Relaxed crystal structures

MoTe2 (Pmn21), relaxed in r2SCAN+rVV10:
{"group": "Pmn2_1", "cell": {"a": 3.494, "b": 6.324, "c": 14.146}, "sites": [["Mo", "2a", 0, 0.5978, 0.5], ["Mo", "2a", 0, 0.0424, 0.0143], ["Te", "2a", 0, 0.8554, 0.6523], ["Te", "2a", 0, 0.6495, 0.1094], ["Te", "2a", 0, 0.3015, 0.862], ["Te", "2a", 0, 0.2052, 0.4048]]}

Mo2Se (P4/nmm), relaxed in r2SCAN+rVV10:
{"group": "P4/nmm", "origin": 2, "cell": {"a": 3.207, "c": 10.216}, "sites": [["Mo", "2c", 0.25, 0.25, 0.0698], ["Mo", "2c", 0.25, 0.25, 0.774], ["Se", "2c", 0.25, 0.25, 0.3525]]}

Mo2S (P4/nmm), relaxed in r2SCAN+rVV10:
{"group": "P4/nmm", "origin": 2, "cell": {"a": 3.166, "c": 9.714}, "sites": [["Mo", "2c", 0.25, 0.25, 0.073], ["Mo", "2c", 0.25, 0.25, 0.7572], ["S", "2c", 0.25, 0.25, 0.3538]]}

MoTeSe2 (P-6m2), relaxed in r2SCAN+rVV10:
{"group": "P-6m2", "cell": {"a": 3.261, "c": 10.461}, "sites": [["Mo", "1a", 0, 0, 0], ["Se", "2h", "1/3", "2/3", 0.16], ["Te", "1b", 0, 0, 0.5]]}

Pb2PdMo2Se4 (P-3m1), relaxed in r2SCAN+rVV10:
{"group": "P-3m1", "cell": {"a": 3.316, "c": 21.035}, "sites": [["Pd", "1a", 0, 0, 0], ["Pb", "2d", "1/3", "2/3", 0.1019], ["Se", "2d", "1/3", "2/3", 0.7341], ["Mo", "2d", "1/3", "2/3", 0.3447], ["Se", "2d", "1/3", "2/3", 0.5768]]}

MoPoSe2 (P-6m2), relaxed in r2SCAN+rVV10:
{"group": "P-6m2", "cell": {"a": 3.305, "c": 10.511}, "sites": [["Mo", "1a", 0, 0, 0], ["Se", "2h", "1/3", "2/3", 0.1577], ["Po", "1b", 0, 0, 0.5]]}

MoPo2Se2 (P-6m2), relaxed in r2SCAN+rVV10:
{"group": "P-6m2", "cell": {"a": 3.326, "c": 13.999}, "sites": [["Mo", "1a", 0, 0, 0], ["Se", "2h", "1/3", "2/3", 0.1181], ["Po", "2g", 0, 0, 0.3764]]}

MoPo2Se2 (P-6m2), relaxed in r2SCAN+rVV10:
{"group": "P-6m2", "cell": {"a": 3.328, "c": 14.468}, "sites": [["Mo", "1a", 0, 0, 0], ["Se", "2h", "1/3", "2/3", 0.1141], ["Po", "2h", "1/3", "2/3", 0.3806]]}

MoPo2Te2 (P-6m2), relaxed in r2SCAN+rVV10:
{"group": "P-6m2", "cell": {"a": 3.605, "c": 13.168}, "sites": [["Mo", "1a", 0, 0, 0], ["Te", "2h", "1/3", "2/3", 0.1342], ["Po", "2g", 0, 0, 0.3929]]}

MoPoTe2 (Pmm2), relaxed in r2SCAN+rVV10:
{"group": "Pmm2", "cell": {"a": 3.412, "b": 11.063, "c": 6.235}, "sites": [["Mo", "1a", 0, 0, 0], ["Mo", "1c", 0.5, 0, 0.4994], ["Te", "2g", 0, 0.1637, 0.3291], ["Te", "2h", 0.5, 0.164, 0.8295], ["Po", "1b", 0, 0.5, 0.0618], ["Po", "1b", 0, 0.5, 0.584]]}

Mo2PoSe4 (P-3m1), relaxed in r2SCAN+rVV10:
{"group": "P-3m1", "cell": {"a": 3.316, "c": 33.563}, "sites": [["Po", "2c", 0, 0, 0.0511], ["Se", "2d", "1/3", "2/3", 0.8417], ["Mo", "2d", "1/3", "2/3", 0.2076], ["Se", "2d", "1/3", "2/3", 0.7431], ["Se", "2d", "1/3", "2/3", 0.3533], ["Mo", "2d", "1/3", "2/3", 0.5974], ["Se", "2d", "1/3", "2/3", 0.4518]]}
